Relaxed crystal structures

Ca3Al2C2O2 (R-3m), relaxed in HSE06:
{"group": "R-3m", "cell": {"a": 3.433, "c": 35.269}, "sites": [["Ca", "3a", 0, 0, 0], ["Ca", "6c", 0, 0, 0.4113], ["Al", "6c", 0, 0, 0.1905], ["C", "6c", 0, 0, 0.1292], ["O", "6c", 0, 0, 0.2943]]}

Li2Ca3O4 (R-3m), relaxed in HSE06:
{"group": "R-3m", "cell": {"a": 3.366, "c": 32.855}, "sites": [["Ca", "3a", 0, 0, 0], ["Ca", "6c", 0, 0, 0.418], ["Li", "6c", 0, 0, 0.1855], ["O", "6c", 0, 0, 0.1267], ["O", "6c", 0, 0, 0.291]]}

Ca2Be3N3F (Cmce), relaxed in HSE06:
{"group": "Cmce", "cell": {"a": 26.069, "b": 5.525, "c": 5.513}, "sites": [["Ca", "8d", 0.0658, 0, 0], ["Ca", "8d", 0.1993, 0, 0], ["Be", "8f", 0, 0.1262, 0.6258], ["N", "8f", 0, 0.1688, 0.33], ["Be", "16g", 0.131, 0.1265, 0.3741], ["N", "16g", 0.1314, 0.1684, 0.6701], ["F", "8e", 0.25, 0.2398, 0.25]]}

Ca3Mg3Al4C4O4 (R-3m), relaxed in HSE06:
{"group": "R-3m", "cell": {"a": 3.343, "c": 66.831}, "sites": [["Ca", "3a", 0, 0, 0], ["Ca", "6c", 0, 0, 0.2915], ["Mg", "3b", 0, 0, 0.5], ["Mg", "6c", 0, 0, 0.4135], ["Al", "6c", 0, 0, 0.1104], ["Al", "6c", 0, 0, 0.197], ["C", "6c", 0, 0, 0.23], ["C", "6c", 0, 0, 0.1433], ["O", "6c", 0, 0, 0.3542], ["O", "6c", 0, 0, 0.0625]]}

Ca3MgAlCO2N (R3m), relaxed in HSE06:
{"group": "R3m", "cell": {"a": 3.452, "c": 35.049}, "sites": [["Ca", "3a", 0, 0, 0], ["Ca", "3a", 0, 0, 0.4116], ["Ca", "3a", 0, 0, 0.5885], ["O", "3a", 0, 0, 0.2929], ["O", "3a", 0, 0, 0.7046], ["C", "3a", 0, 0, 0.1288], ["N", "3a", 0, 0, 0.874], ["Mg", "3a", 0, 0, 0.1926], ["Al", "3a", 0, 0, 0.8099]]}

Ca2Mg2AlON3 (P3m1), relaxed in HSE06:
{"group": "P3m1", "cell": {"a": 3.399, "c": 11.562}, "sites": [["O", "1a", 0, 0, 0], ["Ca", "1b", "1/3", "2/3", 0.0957], ["N", "1c", "2/3", "1/3", 0.2633], ["Mg", "1a", 0, 0, 0.2891], ["Al", "1c", "2/3", "1/3", 0.4416], ["N", "1a", 0, 0, 0.4714], ["Mg", "1a", 0, 0, 0.6614], ["N", "1b", "1/3", "2/3", 0.7345], ["Ca", "1c", "2/3", "1/3", 0.8539]]}
